Relaxed structures: Pm-3m Na3OCl(100) on Pnna GeAsSe(001)

5 cells of Na3OCl(100) on 2 of GeAsSe(001), with [02-1] along [100]; the film is strained by +2.8% and +2.7% in the plane and −0.9% along its normal. The learned potential PET-MAD placed the film on the substrate, for up to three pairs of terminations. DFT then relaxed up to 6 Å on each side of the interface, with the rest of the substrate held and the rest of the film rigid, and the same atoms of each slab alone.

The interface (32 As, 25 Cl, 32 Ge, 75 Na, 25 O and 32 Se atoms), relaxed in r2SCAN+rVV10:
221
Lattice="10.1823 0 0 0 10.1889 0 0 0 57.6" pbc="T T F"
Se 4.739 1.583 6.993
Se 9.83 1.583 6.993
Se 2.9 8.609 6.991
Se 7.992 8.609 6.991
As 2.148 4.232 7.269
As 7.239 4.232 7.269
As 0.402 5.965 7.268
As 5.493 5.965 7.268
Ge 3.823 0 8.475
Ge 8.914 0 8.475
Ge 1.03 2.556 8.667
Ge 6.122 2.556 8.667
Ge 1.521 7.64 8.669
Ge 6.612 7.64 8.669
Ge 3.821 5.096 8.871
Ge 8.912 5.096 8.871
As 2.145 0.879 10.068
As 7.237 0.879 10.068
As 0.406 9.315 10.073
As 5.497 9.315 10.073
Se 4.718 3.491 10.347
Se 9.809 3.491 10.347
Se 2.925 6.698 10.347
Se 8.016 6.698 10.347
Se 2.181 3.502 12.97
Se 7.272 3.502 12.97
Se 0.365 6.687 12.97
Se 5.456 6.687 12.97
As 4.691 0.873 13.205
As 9.783 0.873 13.205
As 2.945 9.316 13.205
As 8.037 9.316 13.205
Ge 1.273 5.094 14.456
Ge 6.364 5.094 14.456
Ge 3.595 2.547 14.631
Ge 8.687 2.547 14.631
Ge 4.041 7.642 14.631
Ge 9.133 7.642 14.631
Ge 1.273 0 14.807
Ge 6.364 0 14.807
As 4.691 4.222 16.058
As 9.783 4.222 16.058
As 2.945 5.967 16.058
As 8.037 5.967 16.058
Se 2.181 1.592 16.293
Se 7.272 1.592 16.293
Se 0.365 8.597 16.293
Se 5.456 8.597 16.293
Se 4.726 1.592 18.892
Se 9.818 1.592 18.892
Se 2.91 8.597 18.892
Se 8.002 8.597 18.892
As 2.146 4.222 19.127
As 7.237 4.222 19.127
As 0.4 5.967 19.127
As 5.491 5.967 19.127
Ge 3.818 0 20.377
Ge 8.909 0 20.377
Ge 1.05 2.547 20.553
Ge 6.141 2.547 20.553
Ge 1.496 7.642 20.553
Ge 6.587 7.642 20.553
Ge 3.818 5.094 20.729
Ge 8.909 5.094 20.729
As 2.146 0.873 21.979
As 7.237 0.873 21.979
As 0.4 9.316 21.979
As 5.491 9.316 21.979
Se 4.726 3.502 22.214
Se 9.818 3.502 22.214
Se 2.91 6.687 22.214
Se 8.002 6.687 22.214
Se 2.135 3.5 24.783
Se 5.53 6.708 24.837
Se 7.357 3.522 24.88
Se 0.337 6.754 24.865
As 4.727 0.868 25.069
As 2.971 9.33 25.058
As 9.803 0.897 25.152
As 8.057 9.343 25.184
Ge 1.306 5.127 26.272
Ge 6.383 5.101 26.326
Ge 3.544 2.526 26.45
Ge 4.097 7.674 26.479
Ge 8.725 2.574 26.571
Ge 9.177 7.677 26.593
Ge 6.36 0.056 26.742
Ge 1.331 10.186 26.72
As 4.673 4.214 27.867
As 9.85 4.274 27.934
As 2.982 5.972 27.88
As 8.059 5.956 27.953
Se 7.293 1.647 28.243
Se 5.396 8.671 28.241
Se 2.304 1.54 28.278
Se 0.44 8.585 28.282
Na 8.22 8.553 30.456
Na 4.149 0.31 30.576
Na 0.036 2.4 30.615
Na 6.175 4.382 30.645
Na 2.114 6.513 30.829
O 2.085 1.38 30.872
Na 3.118 3.443 30.878
O 8.202 3.405 30.874
Na 9.218 5.447 30.875
O 4.159 5.459 30.872
O 0.037 7.485 30.867
O 6.206 9.524 30.88
Na 5.22 7.447 30.977
Na 7.211 1.363 31.14
Na 1.055 9.539 31.083
Cl 5.118 2.418 33.045
Cl 1.089 4.438 33.018
Cl 3.134 8.522 32.992
Cl 9.256 0.355 33.069
Na 2.152 1.434 33.073
Na 8.264 3.494 33.072
Na 4.189 5.393 33.074
Cl 7.199 6.456 33.108
Na 10.095 7.484 33.07
Na 6.167 9.456 33.073
Na 4.139 0.36 35.274
O 2.103 1.379 35.274
Na 7.194 1.379 35.274
Na 0.067 2.398 35.274
Na 3.121 3.417 35.274
O 8.212 3.417 35.274
Na 6.176 4.436 35.274
O 4.139 5.455 35.274
Na 9.231 5.455 35.274
Na 2.103 6.474 35.274
O 0.067 7.493 35.274
Na 5.158 7.493 35.274
Na 8.212 8.512 35.274
Na 1.085 9.53 35.274
O 6.176 9.53 35.274
Cl 9.231 0.36 37.471
Na 2.103 1.379 37.471
Cl 5.158 2.398 37.471
Na 8.212 3.417 37.471
Cl 1.085 4.436 37.471
Na 4.139 5.455 37.471
Cl 7.194 6.474 37.471
Na 0.067 7.493 37.471
Cl 3.121 8.512 37.471
Na 6.176 9.53 37.471
Na 4.139 0.36 39.667
O 2.103 1.379 39.667
Na 7.194 1.379 39.667
Na 0.067 2.398 39.667
Na 3.121 3.417 39.667
O 8.212 3.417 39.667
Na 6.176 4.436 39.667
O 4.139 5.455 39.667
Na 9.231 5.455 39.667
Na 2.103 6.474 39.667
O 0.067 7.493 39.667
Na 5.158 7.493 39.667
Na 8.212 8.512 39.667
Na 1.085 9.53 39.667
O 6.176 9.53 39.667
Cl 9.231 0.36 41.864
Na 2.103 1.379 41.864
Cl 5.158 2.398 41.864
Na 8.212 3.417 41.864
Cl 1.085 4.436 41.864
Na 4.139 5.455 41.864
Cl 7.194 6.474 41.864
Na 0.067 7.493 41.864
Cl 3.121 8.512 41.864
Na 6.176 9.53 41.864
Na 4.139 0.36 44.06
O 2.103 1.379 44.06
Na 7.194 1.379 44.06
Na 0.067 2.398 44.06
Na 3.121 3.417 44.06
O 8.212 3.417 44.06
Na 6.176 4.436 44.06
O 4.139 5.455 44.06
Na 9.231 5.455 44.06
Na 2.103 6.474 44.06
O 0.067 7.493 44.06
Na 5.158 7.493 44.06
Na 8.212 8.512 44.06
Na 1.085 9.53 44.06
O 6.176 9.53 44.06
Cl 9.232 0.35 46.238
Cl 5.159 2.388 46.238
Cl 1.086 4.426 46.238
Cl 7.195 6.463 46.238
Cl 3.123 8.501 46.238
Na 2.097 1.388 46.252
Na 8.206 3.425 46.252
Na 4.133 5.463 46.252
Na 0.06 7.501 46.252
Na 6.17 9.539 46.252
Na 4.141 0.362 48.428
Na 7.183 1.387 48.423
Na 0.068 2.4 48.428
Na 3.11 3.425 48.423
Na 6.178 4.438 48.428
Na 9.219 5.462 48.423
Na 2.105 6.475 48.428
Na 5.147 7.5 48.423
Na 8.214 8.513 48.428
Na 1.073 9.538 48.423
O 2.103 1.382 48.453
O 8.212 3.419 48.453
O 4.139 5.457 48.453
O 0.066 7.495 48.453
O 6.176 9.533 48.453
Cl 9.225 0.362 50.469
Cl 5.152 2.4 50.469
Cl 1.08 4.437 50.469
Cl 7.189 6.475 50.469
Cl 3.116 8.513 50.469
Na 2.104 1.381 50.608
Na 8.214 3.419 50.608
Na 4.141 5.457 50.608
Na 0.068 7.495 50.608
Na 6.177 9.532 50.608

The strained slab of Pm-3m Na3OCl(100) alone (25 Cl, 75 Na and 25 O atoms), relaxed in r2SCAN+rVV10:
125
Lattice="10.1823 0 0 0 10.1889 0 0 0 33.6" pbc="T T F"
Na 4.159 0.363 6.941
Na 3.141 3.426 6.936
Na 9.244 5.471 6.914
Na 8.24 8.537 6.949
Na 1.117 9.535 6.949
O 2.124 1.39 6.964
Na 7.212 1.395 6.958
Na 0.082 2.396 6.959
O 8.228 3.432 6.968
Na 6.195 4.449 6.951
O 4.158 5.466 6.969
Na 2.121 6.478 6.961
O 0.085 7.5 6.961
Na 5.179 7.503 6.95
O 6.194 9.542 6.966
Cl 9.235 0.377 9.089
Cl 5.164 2.423 9.117
Cl 1.114 4.463 9.118
Cl 7.224 6.507 9.111
Cl 3.125 8.548 9.098
Na 2.147 1.369 9.156
Na 8.241 3.431 9.16
Na 4.143 5.434 9.16
Na 0.07 7.486 9.158
Na 6.204 9.525 9.156
Na 4.159 0.372 11.353
O 2.122 1.391 11.353
Na 7.214 1.391 11.353
Na 0.086 2.409 11.353
Na 3.141 3.428 11.353
O 8.232 3.428 11.353
Na 6.195 4.447 11.353
O 4.159 5.466 11.353
Na 9.25 5.466 11.353
Na 2.122 6.485 11.353
O 0.086 7.504 11.353
Na 5.177 7.504 11.353
Na 8.232 8.523 11.353
Na 1.104 9.542 11.353
O 6.195 9.542 11.353
Cl 9.25 0.372 13.549
Na 2.122 1.391 13.549
Cl 5.177 2.409 13.549
Na 8.232 3.428 13.549
Cl 1.104 4.447 13.549
Na 4.159 5.466 13.549
Cl 7.214 6.485 13.549
Na 0.086 7.504 13.549
Cl 3.141 8.523 13.549
Na 6.195 9.542 13.549
Na 4.159 0.372 15.746
O 2.122 1.391 15.746
Na 7.214 1.391 15.746
Na 0.086 2.409 15.746
Na 3.141 3.428 15.746
O 8.232 3.428 15.746
Na 6.195 4.447 15.746
O 4.159 5.466 15.746
Na 9.25 5.466 15.746
Na 2.122 6.485 15.746
O 0.086 7.504 15.746
Na 5.177 7.504 15.746
Na 8.232 8.523 15.746
Na 1.104 9.542 15.746
O 6.195 9.542 15.746
Cl 9.25 0.372 17.942
Na 2.122 1.391 17.942
Cl 5.177 2.409 17.942
Na 8.232 3.428 17.942
Cl 1.104 4.447 17.942
Na 4.159 5.466 17.942
Cl 7.214 6.485 17.942
Na 0.086 7.504 17.942
Cl 3.141 8.523 17.942
Na 6.195 9.542 17.942
Na 4.159 0.372 20.139
O 2.122 1.391 20.139
Na 7.214 1.391 20.139
Na 0.086 2.409 20.139
Na 3.141 3.428 20.139
O 8.232 3.428 20.139
Na 6.195 4.447 20.139
O 4.159 5.466 20.139
Na 9.25 5.466 20.139
Na 2.122 6.485 20.139
O 0.086 7.504 20.139
Na 5.177 7.504 20.139
Na 8.232 8.523 20.139
Na 1.104 9.542 20.139
O 6.195 9.542 20.139
Cl 9.251 0.361 22.317
Na 2.116 1.399 22.331
Cl 5.178 2.399 22.317
Na 8.226 3.437 22.331
Cl 1.105 4.437 22.317
Na 4.153 5.474 22.331
Cl 7.215 6.474 22.317
Na 0.08 7.512 22.331
Cl 3.142 8.512 22.317
Na 6.189 9.55 22.331
Na 4.16 0.373 24.506
O 2.122 1.393 24.532
Na 7.202 1.398 24.502
Na 0.088 2.411 24.506
Na 3.129 3.436 24.502
O 8.232 3.431 24.532
Na 6.197 4.449 24.506
O 4.159 5.468 24.532
Na 9.239 5.473 24.502
Na 2.124 6.487 24.506
O 0.086 7.506 24.532
Na 5.166 7.511 24.502
Na 8.233 8.524 24.506
Na 1.093 9.549 24.502
O 6.195 9.544 24.532
Cl 9.245 0.373 26.548
Cl 5.172 2.411 26.548
Cl 1.099 4.449 26.548
Cl 7.208 6.486 26.548
Cl 3.135 8.524 26.548
Na 2.124 1.392 26.686
Na 8.233 3.43 26.686
Na 4.16 5.468 26.686
Na 0.087 7.506 26.686
Na 6.197 9.543 26.686

The interface (32 As, 25 Cl, 32 Ge, 75 Na, 25 O and 32 Se atoms), relaxed in r2SCAN+rVV10:
221
Lattice="10.1823 0 0 0 10.1889 0 0 0 57.6" pbc="T T F"
Se 2.9 8.609 6.95
Se 7.992 8.609 6.95
Se 4.739 1.583 6.952
Se 9.83 1.583 6.952
As 2.148 4.232 7.228
As 7.239 4.232 7.228
As 0.402 5.965 7.226
As 5.493 5.965 7.226
Ge 3.823 0 8.434
Ge 8.914 0 8.434
Ge 1.03 2.556 8.626
Ge 6.122 2.556 8.626
Ge 1.521 7.64 8.628
Ge 6.612 7.64 8.628
Ge 3.821 5.096 8.831
Ge 8.912 5.096 8.831
As 2.145 0.879 10.027
As 7.237 0.879 10.027
As 0.406 9.315 10.032
As 5.497 9.315 10.032
Se 4.718 3.491 10.306
Se 9.809 3.491 10.306
Se 2.925 6.698 10.306
Se 8.016 6.698 10.306
Se 2.181 3.502 12.929
Se 7.272 3.502 12.929
Se 0.365 6.687 12.929
Se 5.456 6.687 12.929
As 4.691 0.873 13.164
As 9.783 0.873 13.164
As 2.945 9.316 13.164
As 8.037 9.316 13.164
Ge 1.273 5.094 14.415
Ge 6.364 5.094 14.415
Ge 3.595 2.547 14.59
Ge 8.687 2.547 14.59
Ge 4.041 7.642 14.59
Ge 9.133 7.642 14.59
Ge 1.273 0 14.766
Ge 6.364 0 14.766
As 4.691 4.222 16.017
As 9.783 4.222 16.017
As 2.945 5.967 16.017
As 8.037 5.967 16.017
Se 2.181 1.592 16.252
Se 7.272 1.592 16.252
Se 0.365 8.597 16.252
Se 5.456 8.597 16.252
Se 4.726 1.592 18.851
Se 9.818 1.592 18.851
Se 2.91 8.597 18.851
Se 8.002 8.597 18.851
As 2.146 4.222 19.086
As 7.237 4.222 19.086
As 0.4 5.967 19.086
As 5.491 5.967 19.086
Ge 3.818 0 20.336
Ge 8.909 0 20.336
Ge 1.05 2.547 20.512
Ge 6.141 2.547 20.512
Ge 1.496 7.642 20.512
Ge 6.587 7.642 20.512
Ge 3.818 5.094 20.688
Ge 8.909 5.094 20.688
As 2.146 0.873 21.938
As 7.237 0.873 21.938
As 0.4 9.316 21.938
As 5.491 9.316 21.938
Se 4.726 3.502 22.173
Se 9.818 3.502 22.173
Se 2.91 6.687 22.173
Se 8.002 6.687 22.173
Se 7.28 3.531 24.684
Se 0.399 6.681 24.801
Se 5.449 6.744 24.791
Se 2.191 3.49 24.863
As 4.64 0.876 25.019
As 9.84 0.868 25.035
As 8.079 9.325 24.98
As 2.918 9.304 25.097
Ge 6.375 5.095 26.199
Ge 1.294 5.112 26.315
Ge 8.689 2.587 26.351
Ge 9.127 7.63 26.425
Ge 6.383 0.021 26.543
Ge 3.608 2.535 26.514
Ge 4.082 7.667 26.505
Ge 1.265 0.001 26.712
As 9.757 4.216 27.849
As 8.017 5.949 27.839
As 4.758 4.238 27.862
As 3.003 5.957 27.9
Se 7.308 1.61 28.016
Se 0.313 8.555 28.142
Se 5.522 8.674 28.12
Se 2.25 1.544 28.218
Na 4.142 0.482 30.892
Na 0.439 2.62 30.919
Na 6.132 4.609 30.916
Na 8.807 8.732 30.913
Na 2.331 6.709 30.983
Cl 3.355 3.494 31.104
Cl 9.705 5.768 31.093
Cl 5.27 7.404 31.165
Cl 1.423 9.681 31.199
Cl 7.562 1.531 31.277
Na 8.493 3.583 33.038
Na 7.474 6.618 33.013
Na 6.456 9.657 32.974
O 4.421 0.484 33.081
Na 5.491 2.493 33.097
O 0.359 2.574 33.109
Na 1.367 4.603 33.141
O 6.449 4.573 33.085
O 8.497 8.659 33.085
Na 9.495 0.544 33.165
Na 2.386 1.533 33.201
Na 4.397 5.582 33.205
O 2.379 6.62 33.17
Na 0.35 7.641 33.234
Na 3.425 8.631 33.193
Na 4.487 0.493 35.308
Na 0.315 2.582 35.32
Na 6.502 4.572 35.305
Na 2.384 6.605 35.349
Na 8.408 8.662 35.306
Cl 7.47 1.53 35.382
Cl 3.406 3.567 35.351
Cl 9.503 5.598 35.359
Cl 5.438 7.656 35.367
Cl 1.36 9.69 35.355
O 4.418 0.511 37.525
Na 9.509 0.511 37.525
Na 2.382 1.53 37.525
O 0.345 2.549 37.525
Na 5.437 2.549 37.525
Na 8.491 3.568 37.525
Na 1.364 4.587 37.525
O 6.455 4.587 37.525
Na 4.418 5.606 37.525
O 2.382 6.625 37.525
Na 7.473 6.625 37.525
Na 0.345 7.644 37.525
Na 3.4 8.662 37.525
O 8.491 8.662 37.525
Na 6.455 9.681 37.525
Na 4.418 0.511 39.721
Cl 7.473 1.53 39.721
Na 0.345 2.549 39.721
Cl 3.4 3.568 39.721
Na 6.455 4.587 39.721
Cl 9.509 5.606 39.721
Na 2.382 6.625 39.721
Cl 5.437 7.644 39.721
Na 8.491 8.662 39.721
Cl 1.364 9.681 39.721
O 4.418 0.511 41.918
Na 9.509 0.511 41.918
Na 2.382 1.53 41.918
O 0.345 2.549 41.918
Na 5.437 2.549 41.918
Na 8.491 3.568 41.918
Na 1.364 4.587 41.918
O 6.455 4.587 41.918
Na 4.418 5.606 41.918
O 2.382 6.625 41.918
Na 7.473 6.625 41.918
Na 0.345 7.644 41.918
Na 3.4 8.662 41.918
O 8.491 8.662 41.918
Na 6.455 9.681 41.918
Na 4.418 0.511 44.114
Cl 7.473 1.53 44.114
Na 0.345 2.549 44.114
Cl 3.4 3.568 44.114
Na 6.455 4.587 44.114
Cl 9.509 5.606 44.114
Na 2.382 6.625 44.114
Cl 5.437 7.644 44.114
Na 8.491 8.662 44.114
Cl 1.364 9.681 44.114
O 4.418 0.511 46.311
Na 9.509 0.511 46.311
Na 2.382 1.53 46.311
O 0.345 2.549 46.311
Na 5.437 2.549 46.311
Na 8.491 3.568 46.311
Na 1.364 4.587 46.311
O 6.455 4.587 46.311
Na 4.418 5.606 46.311
O 2.382 6.625 46.311
Na 7.473 6.625 46.311
Na 0.345 7.644 46.311
Na 3.4 8.662 46.311
O 8.491 8.662 46.311
Na 6.455 9.681 46.311
Na 4.41 0.517 48.504
Na 0.337 2.555 48.504
Na 6.447 4.593 48.504
Na 2.374 6.63 48.504
Na 8.483 8.668 48.504
Cl 7.467 1.526 48.552
Cl 3.394 3.564 48.552
Cl 9.504 5.602 48.552
Cl 5.431 7.639 48.552
Cl 1.358 9.677 48.552
O 4.416 0.512 50.694
Na 9.511 0.513 50.713
Na 2.382 1.533 50.713
O 0.343 2.55 50.694
Na 5.438 2.551 50.713
Na 8.492 3.571 50.713
Na 1.365 4.589 50.713
O 6.452 4.588 50.694
Na 4.418 5.609 50.713
O 2.379 6.626 50.694
Na 7.474 6.626 50.713
Na 0.346 7.646 50.713
Na 3.402 8.664 50.713
O 8.489 8.663 50.694
Na 6.455 9.684 50.713

The strained slab of Pm-3m Na3OCl(100) alone (25 Cl, 75 Na and 25 O atoms), relaxed in r2SCAN+rVV10:
125
Lattice="10.1823 0 0 0 10.1889 0 0 0 33.6" pbc="T T F"
Na 4.437 0.833 6.941
Na 6.047 4.565 6.941
Na 8.68 9.128 6.889
Cl 7.31 1.456 7.033
Na 0.616 2.602 6.968
Cl 3.408 3.507 6.975
Na 2.488 6.245 6.956
Cl 5.296 7.365 7.04
Cl 9.797 5.466 7.064
Cl 1.261 9.91 7.053
Na 7.525 6.603 8.847
Na 8.491 3.542 8.899
Na 3.38 8.658 8.898
Na 0.355 7.617 8.971
O 8.503 8.662 9.023
Na 6.432 9.628 9.047
O 4.41 0.497 9.092
O 0.35 2.554 9.132
O 6.468 4.572 9.081
O 2.395 6.618 9.107
Na 9.533 0.525 9.236
Na 2.367 1.5 9.255
Na 5.476 2.523 9.311
Na 1.333 4.604 9.271
Na 4.465 5.672 9.327
Na 4.409 0.359 11.295
Cl 7.502 1.546 11.314
Na 0.246 2.592 11.314
Cl 3.401 3.566 11.299
Na 6.643 4.627 11.284
Cl 9.51 5.626 11.346
Na 2.342 6.758 11.298
Cl 5.461 7.67 11.333
Na 8.473 8.549 11.259
Cl 1.375 9.672 11.323
O 4.427 0.513 13.489
Na 9.518 0.513 13.489
Na 2.39 1.532 13.489
O 0.354 2.551 13.489
Na 5.445 2.551 13.489
Na 8.5 3.57 13.489
Na 1.372 4.589 13.489
O 6.463 4.589 13.489
Na 4.427 5.608 13.489
O 2.39 6.627 13.489
Na 7.482 6.627 13.489
Na 0.354 7.646 13.489
Na 3.409 8.665 13.489
O 8.5 8.665 13.489
Na 6.463 9.683 13.489
Na 4.427 0.513 15.685
Cl 7.482 1.532 15.685
Na 0.354 2.551 15.685
Cl 3.409 3.57 15.685
Na 6.463 4.589 15.685
Cl 9.518 5.608 15.685
Na 2.39 6.627 15.685
Cl 5.445 7.646 15.685
Na 8.5 8.665 15.685
Cl 1.372 9.683 15.685
O 4.427 0.513 17.882
Na 9.518 0.513 17.882
Na 2.39 1.532 17.882
O 0.354 2.551 17.882
Na 5.445 2.551 17.882
Na 8.5 3.57 17.882
Na 1.372 4.589 17.882
O 6.463 4.589 17.882
Na 4.427 5.608 17.882
O 2.39 6.627 17.882
Na 7.482 6.627 17.882
Na 0.354 7.646 17.882
Na 3.409 8.665 17.882
O 8.5 8.665 17.882
Na 6.463 9.683 17.882
Na 4.427 0.513 20.078
Cl 7.482 1.532 20.078
Na 0.354 2.551 20.078
Cl 3.409 3.57 20.078
Na 6.463 4.589 20.078
Cl 9.518 5.608 20.078
Na 2.39 6.627 20.078
Cl 5.445 7.646 20.078
Na 8.5 8.665 20.078
Cl 1.372 9.683 20.078
O 4.427 0.513 22.275
Na 9.518 0.513 22.275
Na 2.39 1.532 22.275
O 0.354 2.551 22.275
Na 5.445 2.551 22.275
Na 8.5 3.57 22.275
Na 1.372 4.589 22.275
O 6.463 4.589 22.275
Na 4.427 5.608 22.275
O 2.39 6.627 22.275
Na 7.482 6.627 22.275
Na 0.354 7.646 22.275
Na 3.409 8.665 22.275
O 8.5 8.665 22.275
Na 6.463 9.683 22.275
Na 4.419 0.519 24.468
Cl 7.476 1.528 24.516
Na 0.346 2.557 24.468
Cl 3.403 3.566 24.516
Na 6.455 4.595 24.468
Cl 9.512 5.604 24.516
Na 2.382 6.633 24.468
Cl 5.439 7.641 24.516
Na 8.492 8.67 24.468
Cl 1.366 9.679 24.516
O 4.424 0.514 26.657
Na 9.52 0.515 26.677
Na 2.391 1.535 26.677
O 0.351 2.552 26.657
Na 5.447 2.553 26.677
Na 8.5 3.573 26.677
Na 1.374 4.591 26.677
O 6.461 4.59 26.657
Na 4.427 5.611 26.677
O 2.388 6.628 26.657
Na 7.483 6.628 26.677
Na 0.354 7.649 26.677
Na 3.41 8.666 26.677
O 8.497 8.665 26.657
Na 6.464 9.686 26.677
